Relaxed surfaces of CHf3Ti2 (P63/mmc)

Miller indices refer to the conventional cell with roughly a = 3.1 Å, c = 24.2 Å. A slab's termination, or an adsorbate's site, needn't be the most stable one. Unless it was free, the lattice is the bulk crystal's, which may come from another functional.

A (0001) slab (2 C, 6 Hf and 4 Ti atoms), relaxed in PBEsol with the first 7 atoms held:
12
Lattice="3.0834 0 0 -1.5417 2.6703 0 0 0 37.4116" pbc="T T F"
Hf 1.542 0.89 12.528
Ti 0 1.78 15.115
C 0 0 16.264
Ti 1.542 0.89 17.412
Hf 0 1.78 19.999
Hf 0 0 22.513
Hf 0 1.78 25.028
Hf 1.542 0.89 7.547
Hf 0 0 9.953
Ti 1.542 0.89 27.591
C 0 0 28.781
Ti 0 1.78 29.837
